Relaxed point defects in GeCa3Te4 (R3m)

Each is one defect in a periodic cell, named by the atoms that it adds and removes. Nearby atoms may have rearranged, and its site needn't be the most stable one. Unless it was free, the lattice is the bulk crystal's, which may come from another functional.

One Te vacancy (Ca18Ge6Te23, charge +2), loosely relaxed in r2SCAN+rVV10:
47
Lattice="0 10.2661 3.6798 0 0 -11.0394 -13.336 2.5665 3.6798" pbc="T T T"
Te -2.26 1.256 -9.216
Ca -0.121 2.516 -7.475
Ca -8.923 2.56 -7.4
Ca -2.247 6.443 -7.334
Ca -6.685 6.46 -7.337
Ge -4.276 2.374 -6.93
Ge -0.097 10.218 -6.886
Te -11.258 3.809 -5.615
Te -6.578 3.767 -5.609
Te -2.272 3.789 -5.574
Te -0.011 7.835 -5.567
Te -13.318 7.715 -5.452
Te -4.455 7.719 -5.499
Te -8.93 7.807 -5.505
Ca -11.143 9.177 -3.767
Ge -8.442 4.81 -3.701
Ca -4.441 5.147 -3.693
Ca -6.659 9.018 -3.675
Ca -2.234 8.998 -3.657
Ca -6.677 1.289 -3.646
Ca -2.229 1.312 -3.638
Ge -0.14 5.138 -3.211
Te -6.858 6.331 -1.995
Te -0.009 2.732 -1.905
Te -8.921 2.78 -1.947
Te -4.457 2.606 -1.831
Te -13.309 2.666 -1.829
Te -2.197 6.415 -1.823
Te -8.93 10.236 -1.827
Te -4.429 10.345 -1.845
Ca -6.669 3.888 0.003
Ca -2.248 3.884 0.022
Ca -11.127 11.593 0.002
Ca -11.136 3.818 0.086
Ca -8.777 7.778 0.092
Ge -4.33 7.601 0.467
Te -11.257 8.917 1.705
Te -8.926 5.181 1.816
Te -4.46 5.244 1.829
Te -6.526 8.931 1.776
Te -2.264 8.937 1.809
Ca -11.13 6.469 3.682
Ca -13.326 10.281 3.65
Ca -4.464 10.269 3.654
Ge -8.772 10.12 4.069
Te -10.949 11.485 5.337
Te -6.767 11.498 5.447

One Te vacancy (Ca18Ge6Te23, charge -2), loosely relaxed in r2SCAN+rVV10:
47
Lattice="0 10.2661 3.6798 0 0 -11.0394 -13.336 2.5665 3.6798" pbc="T T T"
Te -2.093 1.239 -9.307
Ca -8.892 2.529 -7.378
Ca -2.211 6.45 -7.374
Ge -4.379 2.481 -7.016
Te -6.49 3.79 -5.694
Te -11.214 3.77 -5.647
Te -2.312 3.773 -5.623
Te -8.851 7.799 -5.59
Te -13.304 7.657 -5.476
Te -4.435 7.717 -5.515
Te -0.007 7.787 -5.546
Ca -2.233 1.269 -3.686
Ca -4.447 5.156 -3.687
Ca -6.667 9.006 -3.672
Ca -2.239 9.015 -3.672
Ca -6.754 1.419 -3.642
Ca -13.271 5.073 -3.648
Ca -11.084 8.86 -3.572
Ge -13.288 12.635 -3.436
Te -9.007 3.15 -2.071
Ge -10.694 5.977 -2.035
Te -4.487 10.422 -1.88
Te -4.436 2.599 -1.844
Te -0.018 10.214 -1.809
Te -8.89 10.27 -1.803
Te -6.481 6.54 -1.734
Te -2.335 6.495 -1.731
Ge -12.121 6.851 -0.382
Ca -6.712 3.9 -0.049
Ca -2.205 3.886 -0.008
Ge -4.344 7.398 0.046
Ca -8.848 7.656 -0.013
Ca -11.08 11.611 0.038
Ca -11.092 3.69 0.095
Te -13.273 5.368 1.592
Te -4.432 5.23 1.739
Te -11.145 8.892 1.724
Te -2.196 8.973 1.825
Te -8.86 5.115 1.893
Te -6.748 9.091 1.898
Ca -4.407 10.27 3.645
Ca -11.074 6.421 3.695
Ca -6.646 6.462 3.657
Ca -13.311 10.216 3.689
Ge -8.759 10.095 3.844
Te -6.756 11.487 5.39
Te -11.114 11.426 5.589

One Te vacancy (Ca18Ge6Te23, charge -1, atomic moments summing to 0.5 μB), relaxed in r2SCAN+rVV10:
47
Lattice="0 10.2661 3.6798 0 0 -11.0394 -13.336 2.5665 3.6798" pbc="T T T"
Te -2.092 1.22 -9.328
Ca -8.892 2.517 -7.367
Ca -2.224 6.444 -7.378
Ge -4.367 2.479 -7.014
Te -11.248 3.746 -5.689
Te -6.487 3.781 -5.698
Te -2.301 3.771 -5.636
Te -8.852 7.783 -5.572
Te -13.306 7.673 -5.502
Te -4.427 7.725 -5.514
Te -0.018 7.747 -5.525
Ca -2.242 1.282 -3.694
Ca -6.744 1.418 -3.657
Ca -13.305 5.082 -3.731
Ca -4.446 5.154 -3.7
Ca -6.657 9.004 -3.67
Ca -2.238 9.02 -3.66
Ca -11.11 8.897 -3.618
Ge -13.32 12.583 -3.43
Te -9.059 3.235 -2.088
Ge -10.633 5.977 -1.998
Te -4.484 10.419 -1.875
Te -13.314 2.575 -1.807
Te -4.447 2.601 -1.847
Te -8.91 10.236 -1.795
Te -6.494 6.545 -1.747
Te -2.332 6.491 -1.742
Ge -12.116 6.958 -0.256
Ca -6.711 3.912 -0.059
Ca -2.214 3.883 -0.018
Ca -8.735 7.655 0.046
Ca -0.015 7.667 -0.005
Ca -11.089 11.642 0.005
Ge -4.313 7.395 0.06
Ca -11.066 3.661 0.177
Te -13.262 5.346 1.598
Te -11.203 8.822 1.61
Te -4.432 5.221 1.737
Te -2.226 8.963 1.801
Te -8.845 5.113 1.915
Te -6.744 9.109 1.928
Ca -4.407 10.272 3.644
Ca -11.072 6.399 3.706
Ca -6.628 6.459 3.673
Ge -8.719 10.096 3.903
Te -6.777 11.481 5.38
Te -11.121 11.401 5.576

One Te vacancy (Ca18Ge6Te23, charge -3, atomic moments summing to 0.5 μB), loosely relaxed in r2SCAN+rVV10:
47
Lattice="0 10.2661 3.6798 0 0 -11.0394 -13.336 2.5665 3.6798" pbc="T T T"
Te -2.081 1.25 -9.299
Ca -8.886 2.528 -7.418
Ca -2.189 6.448 -7.39
Ge -4.4 2.468 -7.014
Te -6.502 3.762 -5.663
Te -11.177 3.765 -5.622
Te -2.311 3.779 -5.625
Te -8.855 7.722 -5.552
Te -13.308 7.69 -5.519
Te -4.413 7.696 -5.527
Ca -6.678 1.306 -3.662
Ca -2.179 1.28 -3.677
Ca -4.442 5.145 -3.682
Ca -6.679 8.958 -3.7
Ca -2.19 9.003 -3.707
Ca -13.215 5.148 -3.633
Ca -11.057 8.906 -3.639
Ge -13.269 12.727 -3.443
Te -4.41 2.58 -1.859
Ge -11.003 6.359 -1.888
Te -13.316 10.392 -1.921
Te -4.427 10.385 -1.916
Te -8.868 2.46 -1.785
Te -8.855 10.285 -1.841
Te -6.534 6.48 -1.744
Te -2.341 6.507 -1.739
Ge -12.458 7.122 -0.198
Ca -11.061 3.876 -0.061
Ca -8.934 7.663 -0.058
Ca -6.686 3.842 -0.045
Ca -2.172 3.873 -0.036
Ca -11.062 11.572 0.011
Ge -4.409 7.371 0.054
Te -13.265 5.23 1.746
Te -4.424 5.204 1.742
Te -11.125 8.941 1.803
Te -2.222 8.971 1.81
Te -13.325 12.812 1.829
Te -8.846 5.121 1.852
Te -6.714 9.018 1.868
Ca -4.41 10.259 3.642
Ca -11.047 6.418 3.71
Ca -6.67 6.445 3.68
Ge -8.796 10.241 3.706
Ca -13.316 10.267 3.686
Te -6.712 11.478 5.415
Te -11.076 11.507 5.489

One Ca vacancy (Ca17Ge6Te24, charge -2), relaxed in r2SCAN+rVV10:
47
Lattice="0 10.2661 3.6798 0 0 -11.0394 -13.336 2.5665 3.6798" pbc="T T T"
Te -2.125 1.228 -9.284
Te -0.016 5.168 -9.178
Ca -8.928 2.621 -7.397
Ca -2.201 6.446 -7.378
Ge -4.457 2.476 -6.964
Ge -13.224 2.554 -6.878
Te -11.17 3.819 -5.557
Te -6.567 3.793 -5.608
Te -2.353 3.783 -5.627
Te 0 7.827 -5.575
Te -0.011 0.032 -5.505
Te -4.448 7.717 -5.523
Te -8.904 7.794 -5.55
Ca -13.309 5.158 -3.757
Ca -6.694 1.313 -3.684
Ca -2.198 1.34 -3.673
Ca -4.446 5.133 -3.711
Ca -11.127 8.982 -3.726
Ca -6.703 9.011 -3.706
Ca -2.21 9.009 -3.679
Ge -8.918 5.05 -3.269
Te -8.907 2.694 -1.892
Te 0.001 2.688 -1.87
Te -11.018 6.363 -1.921
Te -6.772 6.364 -1.938
Te -2.126 6.359 -1.931
Te -4.453 10.389 -1.893
Te -4.456 2.595 -1.832
Te -8.894 10.284 -1.844
Ca -6.693 3.888 0.014
Ca -2.158 3.886 0.009
Ca -8.927 7.683 0.017
Ca -11.136 11.555 0
Ca -11.126 3.908 0.057
Ge -4.433 7.608 0.407
Ge -13.25 7.611 0.486
Te -6.563 8.933 1.743
Te -2.342 8.931 1.728
Te -8.892 5.15 1.829
Te -4.45 5.261 1.79
Te -11.176 8.922 1.801
Ca -13.3 10.207 3.647
Ca -4.446 10.267 3.649
Ca -6.752 6.442 3.666
Ge -8.9 10.1 4.139
Te -11.015 11.492 5.434
Te -6.749 11.503 5.446

One Ca vacancy (Ca17Ge6Te24, charge -1, atomic moments summing to 0.6 μB), loosely relaxed in r2SCAN+rVV10:
47
Lattice="0 10.2661 3.6798 0 0 -11.0394 -13.336 2.5665 3.6798" pbc="T T T"
Te -2.107 1.225 -9.304
Ca -8.922 2.622 -7.395
Ca -2.214 6.451 -7.399
Ge -4.484 2.478 -6.988
Ge -13.175 2.622 -6.845
Te -2.38 3.776 -5.666
Te -6.582 3.788 -5.621
Te -8.928 7.756 -5.551
Te -0.006 0.019 -5.503
Te -11.136 3.867 -5.53
Te -4.446 7.716 -5.524
Ca -6.689 1.311 -3.702
Ca -2.231 1.336 -3.711
Ca -4.454 5.116 -3.735
Ca -13.326 5.164 -3.742
Ca -11.136 8.956 -3.72
Ca -6.713 9.002 -3.717
Ca -2.214 9.021 -3.697
Ge -8.962 5.066 -3.263
Te -6.774 6.348 -1.964
Te -2.052 6.335 -1.974
Te -8.891 2.691 -1.907
Te -11.05 6.368 -1.88
Te -13.329 10.401 -1.926
Te -4.467 10.381 -1.923
Te -4.447 2.598 -1.836
Te -8.91 10.274 -1.847
Ca -11.083 3.876 0.029
Ca -6.69 3.892 0.001
Ca -2.182 3.882 0.029
Ca -8.882 7.66 -0.012
Ca -11.124 11.576 -0.01
Ge -4.47 7.619 0.391
Ge -13.102 7.68 0.751
Te -6.564 8.928 1.73
Te -2.364 8.936 1.709
Te -8.899 5.147 1.819
Te -13.308 5.244 1.783
Te -0.018 5.16 1.849
Te -4.458 5.267 1.773
Te -11.035 8.962 1.931
Ca -4.45 10.26 3.64
Ca -6.749 6.437 3.654
Ca -13.329 10.242 3.704
Ge -9.014 10.057 4.176
Te -6.831 11.46 5.361
Te -11.039 11.492 5.473

One Ge vacancy (Ca18Ge5Te24, charge -2), relaxed in r2SCAN+rVV10:
47
Lattice="0 10.2661 3.6798 0 0 -11.0394 -13.336 2.5665 3.6798" pbc="T T T"
Te -2.412 1.403 -9.048
Ca -0.006 2.573 -7.381
Ca -8.913 2.6 -7.338
Ca -6.671 6.417 -7.349
Ca -2.193 6.462 -7.343
Ge -4.286 2.375 -7.08
Te -2.344 3.786 -5.599
Te -8.9 7.842 -5.586
Te -0.006 0.017 -5.515
Te -6.731 3.895 -5.464
Te -4.451 7.721 -5.526
Te -10.984 3.945 -5.394
Te -0.005 7.593 -5.44
Ca -6.674 1.317 -3.694
Ca -4.479 5.15 -3.686
Ca -11.15 9.013 -3.651
Ca -6.666 8.981 -3.662
Ca -2.189 9.004 -3.724
Ca -2.187 1.305 -3.635
Ge -8.982 4.866 -3.49
Te -8.92 2.635 -1.898
Te -11.053 6.379 -1.908
Te -2.13 6.373 -1.929
Te -4.414 10.365 -1.895
Te -4.451 2.578 -1.838
Te -6.658 6.428 -1.835
Te -8.892 10.286 -1.844
Ca -2.194 3.836 -0.011
Ca -11.147 3.896 0.015
Ca -6.674 3.89 -0.023
Ca -8.89 7.684 -0.05
Ca -0.011 7.704 -0.023
Ca -11.159 11.57 -0.048
Ge -13.294 7.818 0.231
Ge -4.487 7.581 0.346
Te -8.888 5.146 1.841
Te -13.331 5.164 1.843
Te -4.442 5.247 1.776
Te -0.004 5.156 1.839
Te -11.19 8.94 1.757
Te -6.567 8.925 1.752
Te -2.326 8.917 1.753
Ca -11.143 6.398 3.676
Ca -4.411 10.273 3.663
Ge -8.853 10.212 4.084
Te -10.969 11.476 5.404
Te -6.757 11.506 5.459

One interstitial Te atom (Ca18Ge6Te25, charge -2), relaxed in r2SCAN+rVV10:
49
Lattice="0 10.2661 3.6798 0 0 -11.0394 -13.336 2.5665 3.6798" pbc="T T T"
Te -2.039 1.235 -9.303
Ca -8.849 2.575 -7.284
Ca -0.021 2.563 -7.33
Ca -2.172 6.491 -7.323
Ge -0.017 10.018 -7.111
Ge -4.345 3.638 -6.845
Te -4.403 1.077 -6.281
Te -13.306 7.706 -5.464
Te -4.422 7.729 -5.479
Te -8.821 7.835 -5.479
Te 0 7.802 -5.506
Te -11.086 3.843 -5.431
Te -6.746 4.077 -5.373
Te -2.002 4.056 -5.298
Ca -2.349 1.189 -3.745
Ca -4.384 5.224 -3.556
Ca -11.081 8.987 -3.611
Ca -2.311 9.063 -3.553
Ca -6.479 9.06 -3.475
Ge -9.166 4.796 -3.416
Te -6.948 6.2 -2.064
Te -8.864 2.55 -1.911
Te -11.039 6.328 -1.854
Te -1.92 6.293 -1.92
Te -4.417 2.576 -1.832
Te -8.837 10.257 -1.779
Te -0.002 10.264 -1.794
Te -4.384 8.863 -0.865
Ca -6.442 11.439 -0.116
Ca -11.064 3.799 0.029
Ca -6.692 3.794 -0.006
Ca -2.116 3.817 -0.025
Ca -11.109 11.518 0.04
Ca -8.843 7.678 0.069
Ge -5.756 7.055 0.368
Ge -13.22 7.53 0.423
Te -4.357 5.155 1.734
Te -13.27 5.174 1.787
Te -8.868 5.114 1.891
Te -11.131 8.922 1.867
Te -1.986 9.114 2.084
Te -6.985 9.266 2.148
Ca -6.655 6.525 3.652
Ca -4.416 10.306 3.735
Ca -11.062 6.418 3.759
Ca -13.304 10.289 3.766
Ge -8.884 10.161 4.105
Te -6.823 11.492 5.473
Te -11.124 11.576 5.653

One interstitial Te atom (Ca18Ge6Te25, charge -1, atomic moments summing to 0.5 μB), loosely relaxed in r2SCAN+rVV10:
49
Lattice="0 10.2661 3.6798 0 0 -11.0394 -13.336 2.5665 3.6798" pbc="T T T"
Te -2.033 1.209 -9.319
Ca -0.021 2.555 -7.359
Ca -8.831 2.569 -7.314
Ca -6.706 6.514 -7.286
Ca -2.161 6.536 -7.317
Ge -0.037 10.037 -7.092
Ge -4.322 3.566 -6.868
Te -4.42 1.03 -6.352
Te -13.325 7.717 -5.466
Te -4.426 7.737 -5.46
Te -11.028 3.863 -5.412
Te -6.666 4.042 -5.391
Te -8.865 7.823 -5.443
Te -2.047 4.064 -5.349
Ca -2.318 1.225 -3.738
Ca -11.108 9.003 -3.604
Ca -2.282 9.051 -3.556
Ca -4.387 5.225 -3.545
Ca -6.517 9.052 -3.507
Ge -9.172 4.821 -3.407
Te -6.917 6.259 -1.954
Te -8.863 2.567 -1.913
Te -11.053 6.305 -1.891
Te -1.949 6.289 -1.9
Te -13.333 2.584 -1.796
Te -4.424 2.578 -1.825
Te -8.837 10.27 -1.784
Te -13.329 10.385 -1.813
Te -4.293 8.98 -0.874
Ca -6.435 11.439 -0.124
Ca -11.071 3.812 0.034
Ca -6.703 3.781 0.011
Ca -2.161 3.833 0.013
Ca -8.937 7.68 0.031
Ca -11.101 11.538 0.046
Ge -5.576 7.135 0.356
Ge -13.245 7.532 0.464
Te -13.293 5.178 1.819
Te -8.86 5.133 1.888
Te -4.444 5.144 1.885
Te -11.166 8.92 1.855
Te -6.926 9.107 2.037
Te -1.955 9.136 2.092
Ca -4.409 10.281 3.711
Ca -11.08 6.417 3.757
Ca -13.318 10.296 3.752
Ge -8.941 10.108 4.109
Te -6.842 11.444 5.411
Te -11.055 11.534 5.583

One interstitial Ca atom (Ca19Ge6Te24, charge +2), loosely relaxed in r2SCAN+rVV10:
49
Lattice="0 10.2661 3.6798 0 0 -11.0394 -13.336 2.5665 3.6798" pbc="T T T"
Te -2.1 1.268 -9.19
Te -6.43 1.444 -9.125
Ca -8.864 2.61 -7.386
Ca -2.178 6.447 -7.336
Ge -4.475 2.403 -7.156
Te -6.498 3.871 -5.761
Te -11.192 3.804 -5.601
Te -2.131 3.873 -5.468
Te -4.458 7.722 -5.546
Te -9.005 7.616 -5.411
Te -0.008 7.81 -5.45
Ca -6.62 1.416 -3.977
Ca -2.242 1.283 -3.699
Ca -13.266 5.14 -3.679
Ca -4.443 5.125 -3.733
Ca -2.235 8.988 -3.659
Ca -6.657 9.059 -3.738
Ge -0.284 4.799 -3.562
Ca -11.235 8.946 -3.541
Ge -8.877 5.375 -3.339
Ge -13.332 12.733 -3.137
Te -8.857 2.888 -2.074
Te -2.103 6.29 -1.972
Te -6.716 6.465 -1.969
Te -4.437 10.402 -1.985
Te -0.038 2.628 -1.939
Te -8.918 10.292 -1.883
Te -4.547 2.521 -1.84
Te -13.327 2.569 -1.828
Te -10.995 6.39 -1.815
Ca -11.12 3.842 0
Ca -2.217 3.819 -0.019
Ca -6.603 4.075 -0.002
Ca -8.821 7.747 -0.016
Ca -11.099 11.607 0.006
Ge -4.057 7.5 0.261
Te -6.251 8.835 1.459
Te -2.154 8.901 1.732
Te -0.003 5.137 1.831
Te -8.903 5.175 1.822
Te -4.347 5.27 1.784
Te -10.673 9.234 2.145
Ca -7.68 10.855 2.94
Ca -11.172 6.421 3.632
Ca -6.643 6.514 3.591
Ca -13.296 10.212 3.593
Ca -4.186 10.212 3.656
Ge -9.614 10.002 4.624
Te -11.395 11.577 5.754

One interstitial Ca atom (Ca19Ge6Te24, charge +1, atomic moments summing to 0.5 μB), relaxed in r2SCAN+rVV10:
49
Lattice="0 10.2661 3.6798 0 0 -11.0394 -13.336 2.5665 3.6798" pbc="T T T"
Te -2.116 1.321 -9.19
Te -6.39 1.47 -9.105
Ca -8.803 2.621 -7.397
Ca -2.153 6.48 -7.335
Ge -4.287 2.45 -7.018
Te -6.474 3.848 -5.677
Te -11.143 3.808 -5.599
Te -4.394 7.772 -5.553
Te -2.135 3.886 -5.514
Te -8.75 7.573 -5.455
Ca -6.577 1.389 -3.787
Ca -4.41 5.161 -3.764
Ca -2.173 1.326 -3.708
Ca -13.254 5.157 -3.691
Ca -2.169 9.039 -3.704
Ca -6.576 9.084 -3.707
Ca -11.104 9.012 -3.61
Ge -0.208 4.94 -3.398
Ge -8.75 5.318 -3.419
Ge -13.266 12.773 -3.225
Te -6.661 6.446 -1.951
Te -13.272 2.602 -1.853
Te -4.394 2.615 -1.872
Te -8.779 2.708 -1.919
Te -10.92 6.393 -1.943
Te -2.17 6.38 -1.933
Te -8.83 10.321 -1.879
Te -13.266 10.416 -1.861
Te -4.365 10.402 -1.914
Ca -8.804 7.731 -0.073
Ca -0.086 7.734 -0.076
Ca -11.045 3.909 -0.05
Ca -2.17 3.86 -0.029
Ca -6.55 3.978 -0.021
Ca -11.027 11.625 -0.011
Ge -4.191 7.608 0.341
Te -11.234 8.919 1.594
Te -6.417 8.955 1.643
Te -13.308 5.233 1.737
Te -8.83 5.191 1.803
Te -4.328 5.303 1.76
Te -2.223 8.97 1.775
Ca -8.203 10.554 3.516
Ca -6.566 6.45 3.615
Ca -11.103 6.358 3.653
Ca -4.289 10.337 3.666
Ge -10.594 9.359 4.328
Te -13.335 7.715 5.524
Te -11.279 11.745 5.633

One interstitial Ge atom (Ca18Ge7Te24, charge +4), relaxed in r2SCAN+rVV10:
49
Lattice="0 10.2661 3.6798 0 0 -11.0394 -13.336 2.5665 3.6798" pbc="T T T"
Ge -0.071 0.063 -10.454
Te -2.153 1.324 -9.157
Ca -8.944 2.619 -7.377
Ca -2.234 6.506 -7.391
Ca -0.007 2.672 -7.344
Ge -4.491 2.579 -6.76
Te -6.646 3.884 -5.577
Te -2.374 3.884 -5.629
Te -0.058 7.896 -5.591
Te -0.006 0.074 -5.522
Te -11.116 3.94 -5.492
Te -4.455 7.773 -5.525
Te -8.84 7.75 -5.408
Te -6.667 11.538 -5.409
Ca -6.723 1.415 -3.673
Ca -2.116 1.452 -3.669
Ca -4.485 5.166 -3.744
Ca -2.203 9.035 -3.687
Ca -11.145 9.104 -3.675
Ca -6.641 8.99 -3.586
Ge -9.231 4.817 -3.498
Te -8.964 2.68 -1.945
Te -11.071 6.479 -1.864
Te -4.436 2.617 -1.847
Te -6.615 6.418 -1.757
Te -2.304 6.42 -1.845
Te -8.884 10.329 -1.834
Te -4.417 10.381 -1.782
Ge -4.428 6.811 -0.332
Ca -6.73 3.796 -0.002
Ca -2.123 3.825 -0.028
Ca -11.071 3.904 -0.03
Ca -8.909 7.792 0.038
Ca -11.16 11.573 -0.02
Ge -13.032 7.338 0.152
Ge -4.59 9.069 0.635
Te -11.33 8.902 1.641
Te -4.423 5.169 1.691
Te -13.203 5.203 1.8
Te -8.858 5.207 1.842
Te 0.001 5.229 1.834
Te -2.201 9.131 1.837
Te -7.029 9.387 2.206
Ca -13.325 10.303 3.609
Ca -6.649 6.488 3.659
Ca -11.072 6.55 3.672
Ca -4.403 10.387 3.767
Ge -8.571 10.079 4.41
Te -10.778 11.391 5.175

One interstitial Ge atom (Ca18Ge7Te24, charge +2), relaxed in r2SCAN+rVV10:
49
Lattice="0 10.2661 3.6798 0 0 -11.0394 -13.336 2.5665 3.6798" pbc="T T T"
Te -2.06 1.257 -9.253
Ca -8.837 2.573 -7.424
Ca -2.166 6.49 -7.335
Ge -4.169 2.561 -6.916
Te -6.426 3.8 -5.772
Te -11.172 3.752 -5.622
Te -2.095 3.909 -5.458
Te -4.434 7.763 -5.535
Te -9 7.367 -5.272
Ca -6.584 1.393 -3.804
Ca -2.204 1.297 -3.701
Ca -13.245 5.148 -3.713
Ca -4.465 5.16 -3.743
Ca -2.182 9.031 -3.69
Ca -6.643 9.051 -3.716
Ca -11.149 9.01 -3.603
Ge -0.234 4.908 -3.259
Ge -8.897 5.464 -3.225
Ge -13.317 12.737 -3.218
Te -8.729 2.92 -2.064
Te -4.39 10.43 -1.962
Te -4.408 2.622 -1.864
Te -0.026 2.628 -1.88
Te -6.686 6.49 -1.891
Te -8.858 10.315 -1.856
Te -13.276 2.607 -1.837
Te -2.241 6.407 -1.844
Te -11.075 6.455 -1.78
Te -13.299 10.392 -1.823
Ca -11.075 3.883 -0.002
Ca -2.217 3.869 0.035
Ca -6.571 3.992 -0.011
Ca -8.844 7.748 -0.018
Ca -0.017 7.713 -0.047
Ca -11.056 11.606 0.005
Ge -4.096 7.537 0.308
Te -6.484 9.028 1.684
Te -8.867 5.183 1.834
Te -4.384 5.316 1.812
Te -11.181 8.932 1.802
Te -2.201 8.945 1.757
Ge -7.985 10.899 3.041
Ca -4.309 10.299 3.628
Ca -11.151 6.352 3.688
Ca -6.666 6.505 3.676
Ge -9.676 9.495 4.075
Te -6.66 11.545 5.309
Te -11.017 11.429 5.394
Te -13.323 7.737 5.52

One interstitial Ge atom (Ca18Ge7Te24, charge +3, atomic moments summing to 0.6 μB), loosely relaxed in r2SCAN+rVV10:
49
Lattice="0 10.2661 3.6798 0 0 -11.0394 -13.336 2.5665 3.6798" pbc="T T T"
Te -2.113 1.279 -9.172
Ca -8.919 2.618 -7.386
Ca -2.253 6.49 -7.383
Ca -0.014 2.662 -7.334
Ge -4.524 2.826 -6.921
Ge -0.053 10.239 -6.784
Te -2.341 3.91 -5.608
Te -0.013 0.068 -5.507
Te -11.125 3.91 -5.488
Te -6.694 3.961 -5.544
Te -8.844 7.824 -5.463
Te -4.453 7.781 -5.515
Te -0.081 7.843 -5.542
Te -6.756 11.53 -5.493
Ca -6.736 1.47 -3.687
Ca -2.135 1.485 -3.663
Ca -4.461 5.176 -3.74
Ca -11.128 9.087 -3.675
Ca -6.656 9.045 -3.626
Ca -2.248 9.046 -3.635
Ge -9.245 4.788 -3.484
Te -8.991 2.653 -1.911
Te -4.443 2.642 -1.829
Te -6.605 6.414 -1.783
Te -2.262 6.4 -1.828
Te -11.072 6.463 -1.84
Te -8.892 10.338 -1.827
Te -4.445 10.524 -1.784
Ge -4.417 6.594 -0.273
Ca -6.757 3.79 0.005
Ca -2.131 3.808 0.004
Ca -11.096 3.889 0.021
Ca -8.867 7.781 0.008
Ca -11.169 11.561 -0.01
Ge -12.977 7.409 0.205
Ge -4.438 8.929 0.419
Te -11.223 8.93 1.717
Te -8.866 5.22 1.845
Te -0.009 5.222 1.847
Te -13.216 5.258 1.817
Te -4.45 4.923 1.852
Te -6.656 9.205 1.891
Te -2.201 9.163 1.868
Ca -11.056 6.539 3.716
Ca -6.671 6.515 3.675
Ca -13.304 10.316 3.654
Ca -4.425 10.411 3.794
Ge -8.79 10.178 4.208
Te -10.957 11.495 5.387

One interstitial Ge atom (Ca18Ge7Te24, charge +1, atomic moments summing to 0.5 μB), relaxed in r2SCAN+rVV10:
49
Lattice="0 10.2661 3.6798 0 0 -11.0394 -13.336 2.5665 3.6798" pbc="T T T"
Te -2.079 1.266 -9.26
Ca -8.837 2.588 -7.41
Ca -2.151 6.476 -7.341
Ge -4.283 2.508 -6.934
Te -6.477 3.791 -5.683
Te -11.17 3.798 -5.638
Te -2.161 3.864 -5.517
Te -4.41 7.757 -5.537
Te -8.894 7.447 -5.312
Ca -2.187 1.302 -3.693
Ca -6.615 1.359 -3.716
Ca -13.26 5.15 -3.721
Ca -4.451 5.156 -3.741
Ca -6.629 9.038 -3.7
Ca -2.181 9.039 -3.69
Ca -11.099 9.009 -3.638
Ge -0.244 4.978 -3.319
Ge -8.864 5.381 -3.32
Ge -13.307 12.758 -3.241
Te -8.811 2.853 -1.969
Te -4.403 2.615 -1.857
Te -11.023 6.424 -1.866
Te -2.21 6.402 -1.871
Te -6.693 6.452 -1.912
Te -8.845 10.32 -1.854
Te -13.282 10.411 -1.862
Te -4.402 10.408 -1.908
Te -13.282 2.609 -1.843
Ca -11.076 3.91 -0.009
Ca -2.184 3.871 0.015
Ca -6.581 3.974 -0.02
Ca -8.846 7.735 -0.041
Ca -11.056 11.624 -0.014
Ge -4.208 7.508 0.378
Te -11.243 8.933 1.664
Te -6.436 8.923 1.677
Te -2.235 8.927 1.742
Te -6.574 1.332 1.758
Te -8.849 5.187 1.833
Te -4.361 5.24 1.834
Te -13.33 5.258 1.773
Ge -7.905 10.897 3.155
Ca -13.323 10.278 3.623
Ca -4.326 10.294 3.628
Ca -11.091 6.442 3.677
Ca -6.629 6.461 3.683
Ge -9.811 9.564 4.107
Te -13.294 7.747 5.515
Te -11.111 11.552 5.483

Te in place of one Ca atom (Ca17Ge6Te25, charge +2), relaxed in r2SCAN+rVV10:
48
Lattice="0 10.2661 3.6798 0 0 -11.0394 -13.336 2.5665 3.6798" pbc="T T T"
Te -2.141 1.236 -9.269
Ca -8.869 2.53 -7.39
Ca -0.025 2.56 -7.346
Ca -6.642 6.437 -7.345
Ca -2.276 6.457 -7.284
Ge -0.09 10.206 -6.96
Ge -4.44 2.522 -6.892
Te -11.223 3.869 -5.667
Te -9.004 7.775 -5.681
Te -6.58 3.793 -5.59
Te -2.277 3.802 -5.542
Te -4.482 7.726 -5.478
Ca -2.253 1.244 -3.69
Ca -6.677 1.299 -3.674
Ca -4.459 5.123 -3.692
Ca -11.123 9.021 -3.662
Ca -2.243 9.013 -3.668
Ca -6.661 9.012 -3.626
Ge -0.074 5.105 -3.268
Ge -8.873 5.074 -3.239
Te -8.896 2.68 -1.886
Te -11.01 6.365 -1.929
Te -6.761 6.35 -1.89
Te -2.149 6.373 -1.903
Te -13.313 10.407 -1.873
Te -4.455 10.397 -1.887
Te -13.329 2.576 -1.843
Te -4.433 2.56 -1.847
Te -8.923 10.287 -1.822
Ca -6.63 3.823 -0.025
Ca -11.121 3.86 -0.032
Ca -2.28 3.868 -0.003
Ca -8.874 7.7 -0.044
Ca -0.035 7.733 -0.013
Ca -11.112 11.587 0.002
Ge -4.457 7.628 0.464
Te -4.453 5.244 1.808
Te -13.294 5.303 1.823
Te -11.21 8.88 1.819
Te -6.58 8.919 1.767
Te -2.292 8.911 1.816
Te -8.984 5.198 1.923
Te -11.161 6.423 3.651
Ca -4.46 10.253 3.664
Ge -8.947 10.233 4.055
Te -13.278 7.662 5.441
Te -11.033 11.501 5.436
Te -6.804 11.451 5.432
